Relaxed structures: Pnma Co2Si(001) on Fm-3m TiN(100)

4 cells of Co2Si(001) on 8 of TiN(100), with [1-10] along [011]; the film is strained by +3.0% and −0.9% in the plane and −0.7% along its normal. The learned potential PET-MAD placed the film on the substrate, for up to three pairs of terminations. DFT then relaxed up to 6 Å on each side of the interface, with the rest of the substrate held and the rest of the film rigid, and the same atoms of each slab alone.

The strained slab of Pnma Co2Si(001) alone (64 Co and 32 Si atoms), relaxed in r2SCAN+rVV10:
96
Lattice="-5.9858 0 0 -2.9929 -11.9716 0 0 0 25.6" pbc="T T F"
Co -3.381 -10.519 6.491
Co -7.122 -7.526 6.491
Co -4.878 -4.533 6.491
Co -2.633 -1.54 6.491
Si -5.305 -8.997 6.641
Si -3.06 -6.004 6.641
Si -0.815 -3.011 6.641
Si -4.556 -0.018 6.641
Co -5.483 -11.229 7.417
Co -3.239 -8.237 7.417
Co -6.98 -5.244 7.417
Co -4.735 -2.251 7.417
Co -7.321 -9.77 7.73
Co -5.076 -6.777 7.73
Co -2.831 -3.784 7.73
Co -0.587 -0.791 7.73
Si -3.347 -10.56 8.665
Si -7.088 -7.568 8.665
Si -4.843 -4.575 8.665
Si -2.599 -1.582 8.665
Co -5.148 -9.101 8.931
Co -2.903 -6.108 8.931
Co -6.644 -3.115 8.931
Co -4.4 -0.122 8.931
Co -4.997 -11.648 9.785
Co -2.753 -8.655 9.785
Co -6.494 -5.663 9.785
Co -4.249 -2.67 9.785
Si -6.78 -10.204 10.029
Si -4.535 -7.211 10.029
Si -2.29 -4.218 10.029
Si -6.032 -1.225 10.029
Co -2.785 -11.017 10.866
Co -6.526 -8.024 10.866
Co -4.281 -5.031 10.866
Co -2.037 -2.038 10.866
Co -4.661 -9.527 11.296
Co -2.417 -6.534 11.296
Co -6.158 -3.541 11.296
Co -3.913 -0.548 11.296
Si -4.886 -11.728 12.078
Si -2.642 -8.736 12.078
Si -6.383 -5.743 12.078
Si -4.138 -2.75 12.078
Co -6.858 -10.163 12.344
Co -4.613 -7.17 12.344
Co -2.369 -4.177 12.344
Co -6.11 -1.184 12.344
Co -3.281 -10.608 13.255
Co -7.023 -7.615 13.255
Co -4.778 -4.622 13.255
Co -2.533 -1.629 13.255
Si -5.253 -9.042 13.519
Si -3.008 -6.049 13.519
Si -6.749 -3.056 13.519
Si -4.505 -0.064 13.519
Co -5.495 -11.228 14.286
Co -3.25 -8.235 14.286
Co -6.991 -5.242 14.286
Co -4.746 -2.249 14.286
Co -7.368 -9.732 14.72
Co -5.123 -6.739 14.72
Co -2.879 -3.746 14.72
Co -0.634 -0.753 14.72
Si -3.356 -10.563 15.547
Si -7.097 -7.57 15.547
Si -4.853 -4.577 15.547
Si -2.608 -1.584 15.547
Co -5.134 -9.121 15.809
Co -2.889 -6.129 15.809
Co -6.63 -3.136 15.809
Co -4.385 -0.143 15.809
Co -4.988 -11.667 16.645
Co -2.743 -8.674 16.645
Co -6.484 -5.681 16.645
Co -4.239 -2.688 16.645
Si -6.794 -10.202 16.885
Si -4.55 -7.209 16.885
Si -2.305 -4.216 16.885
Si -6.046 -1.223 16.885
Co -2.788 -11.025 17.808
Co -6.529 -8.032 17.808
Co -4.285 -5.039 17.808
Co -2.04 -2.046 17.808
Co -4.635 -9.562 18.172
Co -2.39 -6.569 18.172
Co -6.131 -3.577 18.172
Co -3.886 -0.584 18.172
Si -4.771 -11.838 18.919
Si -2.526 -8.845 18.919
Si -6.267 -5.852 18.919
Si -4.023 -2.859 18.919
Co -6.695 -10.308 19.048
Co -4.45 -7.315 19.048
Co -2.205 -4.322 19.048
Co -5.947 -1.329 19.048
